Relaxed surfaces of VMo7 (P4/mmm)

Miller indices refer to the conventional cell with roughly a = 4.4 Å, c = 6.3 Å. A slab's termination, or an adsorbate's site, needn't be the most stable one. Unless it was free, the lattice is the bulk crystal's, which may come from another functional.

A (100) slab (14 Mo and 2 V atoms), relaxed in RPBE with the first 8 atoms held:
16
Lattice="4.4622 0 0 0 6.3127 0 0 0 21.2733" pbc="T T F"
Mo 2.231 1.56 6.116
Mo 0 3.156 6.13
Mo 2.231 4.752 6.116
V 0 0 6.174
Mo 2.231 0 8.271
Mo 0 1.565 8.271
Mo 2.231 3.156 8.271
Mo 0 4.748 8.271
V 0 0 10.527
Mo 2.231 1.568 10.52
Mo 0 3.156 10.514
Mo 2.231 4.745 10.52
Mo 2.231 0 12.647
Mo 0 1.565 12.657
Mo 2.231 3.156 12.663
Mo 0 4.748 12.657

A (100) slab with O added as an adsorbate (28 Mo, 1 O and 4 V atoms), relaxed in RPBE with the first 16 atoms held:
33
Lattice="4.4622 6.3127 0 -4.4622 6.3127 0 0 0 21.2733" pbc="T T F"
Mo 0 1.564 6.132
Mo -2.231 3.156 6.124
Mo 2.231 3.156 6.124
Mo 0 4.748 6.132
Mo -2.231 6.313 6.143
Mo 2.231 6.313 6.143
Mo 0 7.877 6.132
Mo 0 11.061 6.132
V 0 0 8.271
Mo 0 3.156 8.271
Mo -2.231 4.748 8.271
Mo 2.231 4.748 8.271
V 0 6.313 8.271
Mo -2.231 7.878 8.271
Mo 2.231 7.878 8.271
Mo 0 9.469 8.271
Mo 0.006 1.571 10.525
Mo -2.223 3.149 10.513
Mo -0.001 4.744 10.525
Mo -2.233 6.313 10.52
Mo 2.232 6.313 10.51
Mo -0.001 7.882 10.525
Mo -2.223 9.476 10.513
Mo 0.006 11.054 10.525
Mo -0.031 3.192 12.648
V 0.088 6.313 12.587
Mo -0.031 9.434 12.648
Mo 2.258 4.722 12.679
Mo -2.215 4.783 12.735
V 4.378 6.313 12.673
Mo -2.215 7.842 12.735
Mo 2.258 7.903 12.679
O -3.012 6.313 13.848

A (100) slab with O added as an adsorbate (28 Mo, 1 O and 4 V atoms), relaxed in RPBE with the first 16 atoms held:
33
Lattice="4.4622 6.3127 0 -4.4622 6.3127 0 0 0 21.2733" pbc="T T F"
Mo 0 1.564 6.132
Mo -2.231 3.156 6.124
Mo 2.231 3.156 6.124
Mo 0 4.748 6.132
Mo -2.231 6.313 6.143
Mo 2.231 6.313 6.143
Mo 0 7.877 6.132
Mo 0 11.061 6.132
V 0 0 8.271
Mo 0 3.156 8.271
Mo -2.231 4.748 8.271
Mo 2.231 4.748 8.271
V 0 6.313 8.271
Mo -2.231 7.878 8.271
Mo 2.231 7.878 8.271
Mo 0 9.469 8.271
Mo 0.003 1.571 10.511
Mo -2.224 3.16 10.539
Mo 2.231 3.161 10.544
Mo 0.008 4.759 10.491
Mo -2.233 6.308 10.53
Mo 2.238 6.313 10.526
Mo -0.001 7.879 10.506
Mo 0.008 11.053 10.503
V 0.016 6.298 12.61
V 0.001 0.044 12.698
Mo 0.011 3.151 12.713
Mo 2.21 4.726 12.658
Mo -2.236 4.758 12.661
Mo -2.119 7.864 12.673
Mo 2.195 7.864 12.696
Mo 0.019 9.471 12.664
O -0.501 1.492 13.846

A (100) slab with O added as an adsorbate (28 Mo, 1 O and 4 V atoms), relaxed in RPBE with the first 16 atoms held:
33
Lattice="4.4622 6.3127 0 -4.4622 6.3127 0 0 0 21.2733" pbc="T T F"
Mo 0 1.564 6.132
Mo -2.231 3.156 6.124
Mo 2.231 3.156 6.124
Mo 0 4.748 6.132
Mo -2.231 6.313 6.143
Mo 2.231 6.313 6.143
Mo 0 7.877 6.132
Mo 0 11.061 6.132
V 0 0 8.271
Mo 0 3.156 8.271
Mo -2.231 4.748 8.271
Mo 2.231 4.748 8.271
V 0 6.313 8.271
Mo -2.231 7.878 8.271
Mo 2.231 7.878 8.271
Mo 0 9.469 8.271
Mo 0 1.572 10.492
Mo -2.224 3.159 10.544
Mo 2.224 3.159 10.544
Mo 0 4.773 10.487
Mo -2.24 6.315 10.531
Mo 2.24 6.315 10.531
Mo 0 7.881 10.53
Mo 0 11.041 10.496
V 0 6.32 12.609
V 0 -0.001 12.666
Mo 0 3.206 12.695
Mo -2.225 4.746 12.658
Mo 2.225 4.746 12.658
Mo -2.232 7.867 12.705
Mo 2.232 7.867 12.705
Mo 0 9.452 12.657
O 0 1.495 13.816

A (100) slab with N added as an adsorbate (28 Mo, 1 N and 4 V atoms), relaxed in RPBE with the first 16 atoms held:
33
Lattice="4.4622 6.3127 0 -4.4622 6.3127 0 0 0 21.2733" pbc="T T F"
Mo 0 1.564 6.132
Mo -2.231 3.156 6.124
Mo 2.231 3.156 6.124
Mo 0 4.748 6.132
Mo -2.231 6.313 6.143
Mo 2.231 6.313 6.143
Mo 0 7.877 6.132
Mo 0 11.061 6.132
V 0 0 8.271
Mo 0 3.156 8.271
Mo -2.231 4.748 8.271
Mo 2.231 4.748 8.271
V 0 6.313 8.271
Mo -2.231 7.878 8.271
Mo 2.231 7.878 8.271
Mo 0 9.469 8.271
Mo 0.005 1.575 10.527
Mo 2.236 3.174 10.501
Mo -0.005 4.745 10.528
Mo -2.238 6.313 10.513
Mo 2.237 6.313 10.517
Mo -0.005 7.881 10.528
Mo 2.236 9.452 10.501
Mo 0.005 11.05 10.527
V 0.086 6.313 12.59
Mo -0.011 3.162 12.654
Mo 2.236 4.718 12.683
Mo -2.245 4.797 12.746
V 4.359 6.313 12.709
Mo -2.245 7.828 12.746
Mo 2.236 7.907 12.683
Mo -0.011 9.464 12.654
N -2.937 6.313 13.784

A (100) slab with N added as an adsorbate (28 Mo, 1 N and 4 V atoms), relaxed in RPBE with the first 16 atoms held:
33
Lattice="4.4622 6.3127 0 -4.4622 6.3127 0 0 0 21.2733" pbc="T T F"
Mo 0 1.564 6.132
Mo -2.231 3.156 6.124
Mo 2.231 3.156 6.124
Mo 0 4.748 6.132
Mo -2.231 6.313 6.143
Mo 2.231 6.313 6.143
Mo 0 7.877 6.132
Mo 0 11.061 6.132
V 0 0 8.271
Mo 0 3.156 8.271
Mo -2.231 4.748 8.271
Mo 2.231 4.748 8.271
V 0 6.313 8.271
Mo -2.231 7.878 8.271
Mo 2.231 7.878 8.271
Mo 0 9.469 8.271
Mo 0.014 1.566 10.534
Mo 2.231 3.196 10.489
Mo -0.014 4.747 10.534
Mo -2.231 6.313 10.494
Mo 2.231 6.313 10.542
Mo -0.014 7.878 10.534
Mo 2.231 9.429 10.489
Mo 0.014 11.06 10.534
Mo 0 3.157 12.658
Mo -2.231 4.727 12.725
Mo 2.231 4.753 12.667
V -4.431 6.313 12.698
V -0.032 6.313 12.698
Mo -2.231 7.899 12.725
Mo 2.231 7.873 12.667
Mo 0 9.469 12.658
N -2.231 6.313 13.819

A (112) slab (28 Mo and 4 V atoms), relaxed in RPBE:
32
Lattice="6.3105 0 0 0 8.9259 0 0 0 21.2931" pbc="T T F"
Mo 3.155 2.238 7.374
Mo 0 2.254 7.39
Mo 1.575 4.47 7.382
Mo 4.735 4.47 7.382
Mo 0 6.674 7.383
V 3.155 6.691 7.43
Mo 1.585 8.919 7.368
Mo 4.725 8.919 7.368
Mo 0 0.003 9.507
Mo 1.582 2.247 9.529
Mo 4.729 2.247 9.529
V 0 4.461 9.516
Mo 3.155 4.466 9.529
Mo 1.577 6.681 9.52
Mo 4.733 6.681 9.52
Mo 3.155 8.925 9.526
Mo 1.578 0.017 11.773
Mo 4.733 0.017 11.773
Mo 0 2.232 11.764
V 3.155 2.237 11.777
Mo 1.574 4.451 11.764
Mo 4.737 4.451 11.764
Mo 0 6.699 11.768
Mo 3.155 6.695 11.786
V 0 0.007 13.863
Mo 3.155 0.024 13.91
Mo 1.58 2.229 13.911
Mo 4.73 2.229 13.911
Mo 3.155 4.444 13.903
Mo 0 4.46 13.919
Mo 1.57 6.705 13.925
Mo 4.741 6.705 13.925

A (112) slab with N added as an adsorbate (28 Mo, 1 N and 4 V atoms), relaxed in RPBE with the first 16 atoms held:
33
Lattice="6.3105 0 0 0 8.9259 0 0 0 21.2931" pbc="T T F"
Mo 3.155 2.238 6.124
Mo 0 2.254 6.14
Mo 1.575 4.47 6.132
Mo 4.735 4.47 6.132
Mo 0 6.674 6.133
Mo 1.585 8.919 6.118
Mo 4.725 8.919 6.118
V 3.155 6.691 6.18
Mo 0 0.003 8.257
Mo 1.582 2.247 8.279
Mo 4.729 2.247 8.279
V 0 4.461 8.266
Mo 3.155 4.466 8.279
Mo 1.577 6.681 8.27
Mo 4.733 6.681 8.27
Mo 3.155 8.925 8.276
Mo 1.585 0.018 10.536
Mo 4.725 0.019 10.536
Mo 0 2.222 10.504
V 3.155 2.245 10.505
Mo 1.581 4.454 10.527
Mo 4.73 4.454 10.527
Mo 0 6.706 10.515
Mo 3.155 6.673 10.48
Mo 3.155 0.037 12.611
V 0 0.111 12.718
Mo 1.588 2.254 12.691
Mo 4.722 2.254 12.691
Mo 0 4.324 12.654
Mo 3.155 4.443 12.678
Mo 1.552 6.734 12.743
Mo 4.758 6.734 12.742
N 0 7.379 13.762

A (112) slab with N added as an adsorbate (28 Mo, 1 N and 4 V atoms), relaxed in RPBE with the first 16 atoms held:
33
Lattice="6.3105 0 0 0 8.9259 0 0 0 21.2931" pbc="T T F"
Mo 3.155 2.238 6.124
Mo 0 2.254 6.14
Mo 1.575 4.47 6.132
Mo 4.735 4.47 6.132
Mo 0 6.674 6.133
Mo 1.585 8.919 6.118
Mo 4.725 8.919 6.118
V 3.155 6.691 6.18
Mo 0 0.003 8.257
Mo 1.582 2.247 8.279
Mo 4.729 2.247 8.279
V 0 4.461 8.266
Mo 3.155 4.466 8.279
Mo 1.577 6.681 8.27
Mo 4.733 6.681 8.27
Mo 3.155 8.925 8.276
Mo 1.591 0.015 10.492
Mo 4.742 0.017 10.458
Mo 0.002 2.223 10.532
V 3.157 2.226 10.538
Mo 4.737 4.449 10.518
Mo 1.575 4.451 10.532
Mo 0 6.703 10.533
Mo 3.156 6.703 10.548
Mo 3.127 4.438 12.649
Mo 3.215 0.011 12.687
V 6.279 0.005 12.651
Mo 1.549 2.188 12.738
Mo 4.711 2.246 12.655
Mo 0.025 4.456 12.668
Mo 4.725 6.683 12.671
Mo 1.538 6.751 12.753
N 1.517 0.002 13.695

A (112) slab with N added as an adsorbate (28 Mo, 1 N and 4 V atoms), relaxed in RPBE with the first 16 atoms held:
33
Lattice="6.3105 0 0 0 8.9259 0 0 0 21.2931" pbc="T T F"
Mo 3.155 2.238 6.124
Mo 0 2.254 6.14
Mo 1.575 4.47 6.132
Mo 4.735 4.47 6.132
Mo 0 6.674 6.133
Mo 1.585 8.919 6.118
Mo 4.725 8.919 6.118
V 3.155 6.691 6.18
Mo 0 0.003 8.257
Mo 1.582 2.247 8.279
Mo 4.729 2.247 8.279
V 0 4.461 8.266
Mo 3.155 4.466 8.279
Mo 1.577 6.681 8.27
Mo 4.733 6.681 8.27
Mo 3.155 8.925 8.276
Mo 1.585 0.017 10.54
Mo 4.725 0.017 10.54
Mo 0 2.239 10.494
V 3.155 2.23 10.514
Mo 1.578 4.455 10.531
Mo 4.732 4.455 10.531
Mo 0 6.703 10.521
Mo 3.155 6.712 10.473
V 0 0.153 12.612
Mo 3.155 4.467 12.604
Mo 3.155 0.032 12.686
Mo 1.573 2.205 12.693
Mo 4.738 2.204 12.693
Mo 0 4.354 12.729
Mo 1.558 6.705 12.759
Mo 4.753 6.705 12.76
N 0 6.189 13.819

A (100) slab (14 Mo and 2 V atoms), relaxed in r2SCAN with the first 8 atoms held:
16
Lattice="4.4256 0 0 0 6.2623 0 0 0 21.2184" pbc="T T F"
Mo 2.213 0 6.14
Mo 0 1.552 6.129
Mo 2.213 3.131 6.12
Mo 0 4.71 6.129
V 0 0 8.253
Mo 2.213 1.552 8.253
Mo 0 3.131 8.253
Mo 2.213 4.711 8.253
Mo 2.213 0 10.479
Mo 0 1.553 10.478
Mo 2.213 3.131 10.495
Mo 0 4.71 10.478
V 0 0 12.553
Mo 2.213 1.545 12.623
Mo 0 3.131 12.611
Mo 2.213 4.718 12.623

A (100) slab with O added as an adsorbate (28 Mo, 1 O and 4 V atoms), relaxed in r2SCAN with the first 16 atoms held:
33
Lattice="4.4256 6.2623 0 -4.4256 6.2623 0 0 0 21.2184" pbc="T T F"
Mo 0 1.552 6.129
Mo -2.213 3.131 6.12
Mo 2.213 3.131 6.12
Mo 0 4.71 6.129
Mo -2.213 6.262 6.14
Mo 2.213 6.262 6.14
Mo 0 7.814 6.129
Mo 0 10.973 6.129
V 0 0 8.253
Mo 0 3.131 8.253
Mo -2.213 4.711 8.253
Mo 2.213 4.711 8.253
V 0 6.262 8.253
Mo -2.213 7.814 8.253
Mo 2.213 7.814 8.253
Mo 0 9.393 8.253
Mo 0.005 1.559 10.488
Mo -2.206 3.125 10.475
Mo 0 4.706 10.487
Mo -2.215 6.262 10.478
Mo 2.214 6.262 10.469
Mo 0 7.819 10.487
Mo -2.206 9.4 10.475
Mo 0.005 10.965 10.488
V 0.082 6.262 12.521
Mo -0.033 3.166 12.598
Mo 2.241 4.688 12.628
V 4.334 6.262 12.619
Mo 2.241 7.836 12.628
Mo -0.033 9.359 12.598
Mo -2.194 4.743 12.682
Mo -2.194 7.782 12.682
O -2.992 6.262 13.764

A (100) slab with O added as an adsorbate (28 Mo, 1 O and 4 V atoms), relaxed in r2SCAN with the first 16 atoms held:
33
Lattice="4.4256 6.2623 0 -4.4256 6.2623 0 0 0 21.2184" pbc="T T F"
Mo 0 1.552 6.129
Mo -2.213 3.131 6.12
Mo 2.213 3.131 6.12
Mo 0 4.71 6.129
Mo -2.213 6.262 6.14
Mo 2.213 6.262 6.14
Mo 0 7.814 6.129
Mo 0 10.973 6.129
V 0 0 8.253
Mo 0 3.131 8.253
Mo -2.213 4.711 8.253
Mo 2.213 4.711 8.253
V 0 6.262 8.253
Mo -2.213 7.814 8.253
Mo 2.213 7.814 8.253
Mo 0 9.393 8.253
Mo 0.004 1.558 10.47
Mo -2.207 3.134 10.502
Mo 2.213 3.134 10.507
Mo 0.006 4.722 10.454
Mo -2.214 6.258 10.49
Mo 2.219 6.263 10.486
Mo -0.001 7.815 10.469
Mo 0.006 10.962 10.463
V 0.012 6.253 12.55
V -0.001 0.033 12.627
Mo -2.22 4.718 12.608
Mo 2.197 4.694 12.606
Mo -2.114 7.798 12.629
Mo 2.184 7.798 12.648
Mo 0.014 9.385 12.613
Mo 0.01 3.141 12.658
O -0.442 1.474 13.754

A (100) slab with O added as an adsorbate (28 Mo, 1 O and 4 V atoms), relaxed in r2SCAN with the first 16 atoms held:
33
Lattice="4.4256 6.2623 0 -4.4256 6.2623 0 0 0 21.2184" pbc="T T F"
Mo 0 1.552 6.129
Mo -2.213 3.131 6.12
Mo 2.213 3.131 6.12
Mo 0 4.71 6.129
Mo -2.213 6.262 6.14
Mo 2.213 6.262 6.14
Mo 0 7.814 6.129
Mo 0 10.973 6.129
V 0 0 8.253
Mo 0 3.131 8.253
Mo -2.213 4.711 8.253
Mo 2.213 4.711 8.253
V 0 6.262 8.253
Mo -2.213 7.814 8.253
Mo 2.213 7.814 8.253
Mo 0 9.393 8.253
Mo 0 1.559 10.45
Mo -2.205 3.133 10.507
Mo 2.205 3.133 10.507
Mo 0 4.736 10.452
Mo -2.221 6.264 10.491
Mo 2.221 6.264 10.491
Mo 0 7.818 10.492
Mo 0 10.95 10.458
Mo 0 3.19 12.642
Mo -2.209 4.709 12.609
Mo 2.209 4.709 12.609
V 0 6.272 12.55
Mo 0 9.37 12.607
V 0 12.515 12.598
Mo -2.227 7.801 12.657
Mo 2.227 7.801 12.657
O 0 1.478 13.722

A (112) slab (28 Mo and 4 V atoms), relaxed in r2SCAN:
32
Lattice="6.2588 0 0 0 8.8537 0 0 0 21.2401" pbc="T T F"
Mo 0 2.239 7.385
Mo 3.129 2.222 7.371
Mo 1.563 4.436 7.38
Mo 4.695 4.436 7.38
Mo 0 6.62 7.38
V 3.129 6.637 7.434
Mo 1.574 8.846 7.365
Mo 4.685 8.846 7.365
Mo 0 0.004 9.489
Mo 3.129 0.001 9.508
Mo 1.568 2.231 9.511
Mo 4.691 2.231 9.511
V 0 4.427 9.5
Mo 3.129 4.43 9.514
Mo 1.564 6.628 9.504
Mo 4.694 6.628 9.504
Mo 1.565 0.019 11.736
Mo 4.694 0.019 11.736
Mo 0 2.216 11.726
V 3.129 2.22 11.74
Mo 1.561 4.415 11.729
Mo 4.698 4.415 11.729
Mo 0 6.645 11.732
Mo 3.129 6.642 11.751
V 0 0.009 13.806
Mo 3.129 0.026 13.86
Mo 1.566 2.211 13.86
Mo 4.693 2.211 13.86
Mo 0 4.424 13.869
Mo 3.129 4.407 13.855
Mo 1.555 6.654 13.875
Mo 4.704 6.654 13.875

A (112) slab with O added as an adsorbate (28 Mo, 1 O and 4 V atoms), relaxed in r2SCAN with the first 16 atoms held:
33
Lattice="6.2588 0 0 0 8.8537 0 0 0 21.2401" pbc="T T F"
Mo 0 2.239 6.135
Mo 3.129 2.222 6.121
Mo 1.563 4.436 6.13
Mo 4.695 4.436 6.13
Mo 0 6.62 6.13
Mo 1.574 8.846 6.115
Mo 4.685 8.846 6.115
V 3.129 6.637 6.184
Mo 0 0.004 8.239
Mo 3.129 0.001 8.258
Mo 1.568 2.231 8.261
Mo 4.691 2.231 8.261
V 0 4.427 8.25
Mo 3.129 4.43 8.264
Mo 1.564 6.628 8.254
Mo 4.694 6.628 8.254
Mo 1.569 0.016 10.497
Mo 4.69 0.016 10.497
Mo 0 2.214 10.457
V 3.129 2.224 10.471
Mo 1.567 4.415 10.487
Mo 4.691 4.415 10.487
Mo 0 6.649 10.481
Mo 3.129 6.619 10.472
V 0 0.086 12.629
Mo 3.129 0.058 12.567
Mo 1.575 2.208 12.628
Mo 4.684 2.208 12.628
Mo 0 4.298 12.588
Mo 3.129 4.439 12.621
Mo 1.568 6.65 12.678
Mo 4.69 6.65 12.678
O 0 7.409 13.742

A (112) slab with O added as an adsorbate (28 Mo, 1 O and 4 V atoms), relaxed in r2SCAN with the first 16 atoms held:
33
Lattice="6.2588 0 0 0 8.8537 0 0 0 21.2401" pbc="T T F"
Mo 0 2.239 6.135
Mo 3.129 2.222 6.121
Mo 1.563 4.436 6.13
Mo 4.695 4.436 6.13
Mo 0 6.62 6.13
Mo 1.574 8.846 6.115
Mo 4.685 8.846 6.115
V 3.129 6.637 6.184
Mo 0 0.004 8.239
Mo 3.129 0.001 8.258
Mo 1.568 2.231 8.261
Mo 4.691 2.231 8.261
V 0 4.427 8.25
Mo 3.129 4.43 8.264
Mo 1.564 6.628 8.254
Mo 4.694 6.628 8.254
Mo 4.696 0.004 10.449
Mo 1.573 0.016 10.485
Mo 0.002 2.205 10.483
V 3.132 2.212 10.496
Mo 1.563 4.417 10.457
Mo 4.699 4.414 10.47
Mo 3.133 6.65 10.512
Mo 6.256 6.651 10.493
V 0.001 0.011 12.638
Mo 4.661 2.196 12.566
Mo 0.003 4.421 12.619
Mo 3.12 4.405 12.608
Mo 1.544 6.511 12.637
Mo 4.695 6.693 12.634
Mo 3.154 0.009 12.671
Mo 1.535 2.26 12.651
O 1.466 0.449 13.735

A (112) slab with O added as an adsorbate (28 Mo, 1 O and 4 V atoms), relaxed in r2SCAN with the first 16 atoms held:
33
Lattice="6.2588 0 0 0 8.8537 0 0 0 21.2401" pbc="T T F"
Mo 0 2.239 6.135
Mo 3.129 2.222 6.121
Mo 1.563 4.436 6.13
Mo 4.695 4.436 6.13
Mo 0 6.62 6.13
Mo 1.574 8.846 6.115
Mo 4.685 8.846 6.115
V 3.129 6.637 6.184
Mo 0 0.004 8.239
Mo 3.129 0.001 8.258
Mo 1.568 2.231 8.261
Mo 4.691 2.231 8.261
V 0 4.427 8.25
Mo 3.129 4.43 8.264
Mo 1.564 6.628 8.254
Mo 4.694 6.628 8.254
Mo 0 6.626 10.44
Mo 1.566 0.009 10.493
Mo 4.693 0.009 10.493
Mo 0 2.215 10.473
V 3.13 2.221 10.452
Mo 1.556 4.419 10.49
Mo 4.702 4.419 10.49
Mo 3.129 6.639 10.506
V 6.258 8.82 12.512
Mo 3.129 0.11 12.644
Mo 1.558 2.198 12.622
Mo 4.7 2.197 12.622
Mo 3.129 4.264 12.589
Mo 0 4.483 12.63
Mo 1.541 6.656 12.702
Mo 4.717 6.657 12.702
O 3.129 7.252 13.814
